Relaxed structures: F-43m CdTe(100) on Aea2 Si2CN4(100)

6 cells of CdTe(100) on 4 of Si2CN4(100), with [011] along [001]; the film is strained by +4.8% and +0.7% in the plane and −3.8% along its normal. The learned potential PET-MAD placed the film on the substrate, for up to three pairs of terminations. DFT then relaxed up to 6 Å on each side of the interface, with the rest of the substrate held and the rest of the film rigid, and the same atoms of each slab alone.

The strained slab of F-43m CdTe(100) alone (42 Cd and 42 Te atoms), relaxed in r2SCAN+rVV10:
84
Lattice="9.6703 0 0 4.8351 13.9368 0 0 0 32" pbc="T T F"
Te 2.606 3.59 6.516
Cd 5.258 3.588 6.549
Te 7.911 3.59 6.515
Te 3.076 8.236 6.515
Te 7.441 8.236 6.516
Cd 10.094 8.234 6.55
Cd 5.259 12.879 6.55
Te 7.911 12.881 6.515
Te 12.276 12.882 6.515
Cd 2.841 1.267 8.175
Cd 7.677 1.268 8.176
Cd 2.843 5.913 8.176
Cd 7.676 5.913 8.175
Cd 7.678 10.559 8.176
Cd 12.511 10.559 8.175
Te 5.259 1.282 9.717
Te 10.094 1.255 9.717
Te 5.259 5.901 9.717
Te 10.094 5.928 9.717
Te 10.095 10.546 9.717
Te 5.259 10.573 9.717
Cd 5.257 3.592 11.331
Cd 10.092 3.592 11.331
Cd 5.257 8.237 11.331
Cd 10.092 8.237 11.331
Cd 5.257 12.883 11.331
Cd 10.092 12.883 11.331
Te 2.84 3.592 12.851
Te 7.675 3.592 12.851
Te 7.675 8.238 12.851
Te 12.51 8.238 12.851
Te 7.675 12.883 12.851
Te 12.51 12.883 12.851
Cd 2.84 1.269 14.47
Cd 7.675 1.269 14.47
Cd 2.84 5.914 14.47
Cd 7.675 5.914 14.47
Cd 7.675 10.56 14.47
Cd 12.51 10.56 14.47
Te 5.258 1.269 15.99
Te 10.093 1.269 15.99
Te 5.258 5.915 15.99
Te 10.093 5.915 15.99
Te 5.258 10.56 15.99
Te 10.093 10.56 15.99
Cd 5.257 3.592 17.609
Cd 10.092 3.592 17.609
Cd 5.257 8.237 17.609
Cd 10.092 8.237 17.609
Cd 5.257 12.883 17.609
Cd 10.092 12.883 17.609
Te 2.84 3.592 19.128
Te 7.675 3.592 19.128
Te 7.675 8.238 19.128
Te 12.51 8.238 19.128
Te 7.675 12.883 19.128
Te 12.51 12.883 19.128
Cd 2.84 1.269 20.748
Cd 7.675 1.269 20.748
Cd 2.84 5.914 20.748
Cd 7.675 5.914 20.748
Cd 7.675 10.56 20.748
Cd 12.51 10.56 20.748
Te 5.274 1.27 22.261
Te 10.076 1.271 22.259
Te 5.241 5.917 22.259
Te 10.109 5.915 22.261
Te 5.274 10.561 22.261
Te 10.076 10.562 22.259
Cd 5.258 3.594 23.898
Cd 10.103 3.591 23.901
Cd 5.268 8.237 23.901
Cd 10.093 8.239 23.898
Cd 5.258 12.885 23.898
Cd 10.103 12.882 23.901
Cd 7.675 1.276 25.487
Te 2.844 3.291 25.477
Te 7.679 3.905 25.462
Cd 2.84 5.922 25.487
Te 7.679 7.936 25.477
Te 12.514 8.551 25.462
Cd 7.675 10.567 25.487
Te 12.514 12.582 25.477
Te 7.679 13.197 25.462

The interface (28 C, 42 Cd, 112 N, 56 Si and 42 Te atoms), relaxed in r2SCAN+rVV10:
280
Lattice="9.6703 0 0 4.8351 13.9368 0 0 0 56" pbc="T T F"
N 4.102 2.68 6.88
N 8.937 2.68 6.88
N 6.52 9.649 6.88
N 11.355 9.649 6.88
N 1.886 0.836 7.305
N 6.722 0.836 7.305
C 4.548 6.603 7.336
C 9.383 6.603 7.336
N 4.304 7.804 7.305
N 9.139 7.804 7.305
C 6.965 13.571 7.336
C 11.8 13.571 7.336
Si 2.612 2.332 7.374
Si 7.447 2.332 7.374
N 4.683 5.425 7.367
N 9.518 5.425 7.367
Si 5.03 9.3 7.374
Si 9.865 9.3 7.374
N 7.101 12.393 7.367
N 11.936 12.393 7.367
Si 4.814 3.79 7.896
Si 9.649 3.79 7.896
Si 7.231 10.758 7.896
Si 12.066 10.758 7.896
N 1.663 3.497 8.172
N 6.498 3.497 8.172
N 4.08 10.465 8.172
N 8.915 10.465 8.172
N 4.098 3.741 9.512
N 8.933 3.741 9.512
N 6.515 10.709 9.512
N 11.35 10.709 9.512
Si 2.419 4.102 9.631
Si 7.254 4.102 9.631
Si 4.836 11.07 9.631
Si 9.671 11.07 9.631
N 2.147 5.763 9.814
N 6.982 5.763 9.814
N 4.565 12.732 9.814
N 9.4 12.732 9.814
C 7.036 6.93 10.113
C 11.871 6.93 10.113
C 9.453 13.898 10.113
C 14.289 13.898 10.113
N 4.607 1.131 10.399
N 9.442 1.131 10.399
N 7.025 8.1 10.399
N 11.86 8.1 10.399
Si 4.839 2.788 10.739
Si 9.675 2.788 10.739
Si 7.257 9.756 10.739
Si 12.092 9.756 10.739
N 1.672 3.189 10.898
N 6.507 3.189 10.898
N 4.089 10.158 10.898
N 8.925 10.158 10.898
N 4.098 3.167 12.25
N 8.934 3.167 12.25
N 6.516 10.136 12.25
N 11.351 10.136 12.25
Si 2.423 2.816 12.404
Si 7.258 2.816 12.404
Si 4.841 9.784 12.404
Si 9.676 9.784 12.404
N 2.144 1.196 12.789
N 6.979 1.196 12.789
N 4.561 8.164 12.789
N 9.396 8.164 12.789
C 2.175 0 12.93
C 7.01 0 12.93
C 4.593 6.968 12.93
C 9.428 6.968 12.93
N 4.561 5.772 13.071
N 9.396 5.772 13.071
N 6.979 12.741 13.071
N 11.814 12.741 13.071
Si 4.841 4.153 13.455
Si 9.676 4.153 13.455
Si 7.258 11.121 13.455
Si 12.093 11.121 13.455
N 1.681 3.801 13.61
N 6.516 3.801 13.61
N 4.098 10.769 13.61
N 8.934 10.769 13.61
N 4.098 3.801 14.973
N 8.934 3.801 14.973
N 6.516 10.769 14.973
N 11.351 10.769 14.973
Si 2.423 4.153 15.127
Si 7.258 4.153 15.127
Si 4.841 11.121 15.127
Si 9.676 11.121 15.127
N 2.144 5.772 15.512
N 6.979 5.772 15.512
N 4.561 12.741 15.512
N 9.396 12.741 15.512
C 4.593 0 15.653
C 9.428 0 15.653
C 7.01 6.968 15.653
C 11.846 6.968 15.653
N 4.561 1.196 15.794
N 9.396 1.196 15.794
N 6.979 8.164 15.794
N 11.814 8.164 15.794
Si 4.841 2.816 16.179
Si 9.676 2.816 16.179
Si 7.258 9.784 16.179
Si 12.093 9.784 16.179
N 1.681 3.167 16.333
N 6.516 3.167 16.333
N 4.098 10.136 16.333
N 8.934 10.136 16.333
N 4.098 3.167 17.696
N 8.934 3.167 17.696
N 6.516 10.136 17.696
N 11.351 10.136 17.696
Si 2.423 2.816 17.851
Si 7.258 2.816 17.851
Si 4.841 9.784 17.851
Si 9.676 9.784 17.851
N 2.144 1.196 18.235
N 6.979 1.196 18.235
N 4.561 8.164 18.235
N 9.396 8.164 18.235
C 2.175 0 18.376
C 7.01 0 18.376
C 4.593 6.968 18.376
C 9.428 6.968 18.376
N 4.561 5.772 18.518
N 9.396 5.772 18.518
N 6.979 12.741 18.518
N 11.814 12.741 18.518
Si 4.841 4.153 18.902
Si 9.676 4.153 18.902
Si 7.258 11.121 18.902
Si 12.093 11.121 18.902
N 1.681 3.801 19.056
N 6.516 3.801 19.056
N 4.098 10.769 19.056
N 8.934 10.769 19.056
N 4.1 3.767 20.411
N 8.936 3.795 20.426
N 11.337 10.749 20.401
N 6.512 10.765 20.414
Si 2.428 4.166 20.573
Si 7.265 4.176 20.566
Si 9.669 11.131 20.572
Si 4.843 11.18 20.554
N 2.233 5.828 20.886
N 6.985 5.818 20.912
N 4.611 12.832 20.901
N 9.411 12.775 20.931
C 4.619 0.014 21.186
C 9.445 0.067 21.199
C 7.006 6.995 21.165
C 11.871 6.995 21.169
N 6.959 8.17 21.434
N 4.608 1.19 21.459
N 9.389 1.231 21.514
N 11.793 8.165 21.463
Si 12.082 9.816 21.644
Si 4.861 2.846 21.661
Si 9.673 2.905 21.724
Si 7.257 9.817 21.656
N 1.685 3.241 21.815
N 6.536 3.222 21.801
N 4.083 10.216 21.758
N 8.932 10.168 21.794
N 4.101 3.412 23.131
N 6.5 10.373 23.132
N 11.331 10.405 23.111
N 8.939 3.448 23.21
Si 4.808 10.092 23.343
Si 2.412 3.083 23.41
Si 7.256 3.159 23.402
Si 9.649 10.084 23.405
N 4.595 8.426 23.739
N 2.318 1.395 23.777
N 9.57 6.08 23.761
C 6.989 0.353 23.902
C 4.478 7.258 23.922
C 9.561 7.284 23.862
Si 12.3 11.565 23.872
N 11.652 13.081 23.86
C 2.114 0.24 23.959
N 7.06 1.54 23.965
Si 4.996 4.58 23.964
N 9.499 8.482 23.973
Si 7.421 11.517 23.996
N 4.285 6.066 24.135
N 6.681 12.992 24.142
Si 9.874 4.488 24.269
N 6.506 4.254 24.432
N 4.103 11.178 24.395
N 8.933 11.186 24.443
N 1.736 4.017 24.581
Te 4.646 0.083 26.47
Te 8.516 4.61 26.6
Te 4.62 9.316 26.773
Cd 9.73 2.935 28.435
Cd 9.831 6.291 28.367
Cd 9.585 12.241 28.449
Cd 4.97 1.816 28.462
Cd 5.09 7.529 28.669
Cd 4.777 11.085 28.744
Te 2.424 2.386 29.838
Te 2.452 6.911 29.854
Te 7.299 2.321 29.959
Te 7.455 6.95 30.002
Te 11.944 11.638 29.962
Te 7.239 11.653 29.985
Cd 2.343 0.081 31.542
Cd 11.995 9.253 31.512
Cd 7.21 0.003 31.585
Cd 7.184 4.633 31.584
Cd 2.361 4.654 31.559
Cd 7.225 9.306 31.577
Te 4.783 0.006 33.072
Te 9.618 0.006 33.072
Te 4.783 4.652 33.072
Te 9.618 4.652 33.072
Te 4.783 9.297 33.072
Te 9.618 9.297 33.072
Cd 4.783 2.329 34.691
Cd 9.618 2.329 34.691
Cd 4.783 6.974 34.691
Cd 9.618 6.974 34.691
Cd 4.783 11.62 34.691
Cd 9.618 11.62 34.691
Te 2.365 2.329 36.211
Te 7.2 2.329 36.211
Te 7.2 6.975 36.211
Te 12.036 6.975 36.211
Te 7.2 11.62 36.211
Te 12.036 11.62 36.211
Cd 2.365 0.006 37.83
Cd 7.2 0.006 37.83
Cd 2.365 4.651 37.83
Cd 7.2 4.651 37.83
Cd 7.2 9.297 37.83
Cd 12.035 9.297 37.83
Te 4.783 0.006 39.35
Te 9.618 0.006 39.35
Te 4.783 4.652 39.35
Te 9.618 4.652 39.35
Te 4.783 9.297 39.35
Te 9.618 9.297 39.35
Cd 4.783 2.329 40.969
Cd 9.618 2.329 40.969
Cd 4.783 6.974 40.969
Cd 9.618 6.974 40.969
Cd 4.783 11.62 40.969
Cd 9.618 11.62 40.969
Te 2.365 2.329 42.489
Te 7.2 2.329 42.489
Te 7.2 6.975 42.489
Te 12.036 6.975 42.489
Te 7.2 11.62 42.489
Te 12.036 11.62 42.489
Cd 7.204 0.033 44.094
Cd 7.209 4.623 44.097
Cd 2.369 4.679 44.094
Cd 7.204 9.324 44.094
Cd 12.044 9.269 44.097
Cd 7.209 13.914 44.097
Te 4.788 0.016 45.638
Te 9.623 0.021 45.631
Te 4.788 4.666 45.631
Te 9.623 4.661 45.638
Te 4.788 9.307 45.638
Te 9.623 9.312 45.631
Cd 4.127 2.348 47.111
Cd 10.299 2.34 47.116
Cd 5.464 6.986 47.116
Cd 8.962 6.994 47.111
Cd 4.127 11.639 47.111
Cd 10.299 11.632 47.116
Te 2.379 2.286 49.149
Te 7.215 6.932 49.149
Te 12.05 11.577 49.149

The strained slab of F-43m CdTe(100) alone (42 Cd and 42 Te atoms), relaxed in r2SCAN+rVV10:
84
Lattice="9.6703 0 0 4.8351 13.9368 0 0 0 35.84" pbc="T T F"
Te 4.755 0.013 6.582
Te 9.588 4.657 6.584
Te 4.751 9.303 6.583
Cd 4.804 1.741 8.625
Cd 9.634 2.934 8.63
Cd 9.644 6.385 8.626
Cd 4.802 7.58 8.63
Cd 4.803 11.032 8.626
Cd 9.633 12.226 8.629
Te 2.379 2.339 10.036
Te 7.211 2.337 10.041
Te 7.217 6.985 10.035
Te 12.05 6.982 10.042
Te 7.211 11.628 10.04
Te 12.048 11.631 10.035
Cd 2.351 0.018 11.669
Cd 7.226 0.014 11.672
Cd 2.391 4.658 11.672
Cd 7.186 4.664 11.669
Cd 7.226 9.304 11.671
Cd 12.021 9.31 11.669
Te 4.789 0.013 13.178
Te 9.624 0.013 13.178
Te 4.789 4.659 13.178
Te 9.624 4.659 13.178
Te 4.789 9.304 13.178
Te 9.624 9.304 13.178
Cd 4.789 2.336 14.797
Cd 9.624 2.336 14.797
Cd 4.789 6.981 14.797
Cd 9.624 6.981 14.797
Cd 4.789 11.627 14.797
Cd 9.624 11.627 14.797
Te 2.371 2.336 16.317
Te 7.207 2.336 16.317
Te 7.207 6.982 16.317
Te 12.042 6.982 16.317
Te 7.207 11.627 16.317
Te 12.042 11.627 16.317
Cd 2.371 0.013 17.936
Cd 7.206 0.013 17.936
Cd 2.371 4.659 17.936
Cd 7.206 4.659 17.936
Cd 7.206 9.304 17.936
Cd 12.041 9.304 17.936
Te 4.789 0.013 19.456
Te 9.624 0.013 19.456
Te 4.789 4.659 19.456
Te 9.624 4.659 19.456
Te 4.789 9.304 19.456
Te 9.624 9.304 19.456
Cd 4.789 2.336 21.075
Cd 9.624 2.336 21.075
Cd 4.789 6.981 21.075
Cd 9.624 6.981 21.075
Cd 4.789 11.627 21.075
Cd 9.624 11.627 21.075
Te 2.371 2.336 22.595
Te 7.207 2.336 22.595
Te 7.207 6.982 22.595
Te 12.042 6.982 22.595
Te 7.207 11.627 22.595
Te 12.042 11.627 22.595
Cd 7.21 0.04 24.2
Cd 7.215 4.63 24.203
Cd 2.375 4.686 24.2
Cd 7.21 9.332 24.2
Cd 12.05 9.276 24.203
Cd 7.215 13.921 24.203
Te 4.794 0.023 25.744
Te 9.629 0.028 25.737
Te 4.794 4.673 25.737
Te 9.629 4.669 25.744
Te 4.794 9.314 25.744
Te 9.629 9.319 25.737
Cd 10.305 2.348 27.222
Cd 4.133 2.355 27.216
Cd 5.47 6.993 27.222
Cd 8.968 7.001 27.216
Cd 4.133 11.646 27.216
Cd 10.305 11.639 27.222
Te 2.385 2.293 29.255
Te 7.221 6.939 29.255
Te 12.056 11.585 29.255
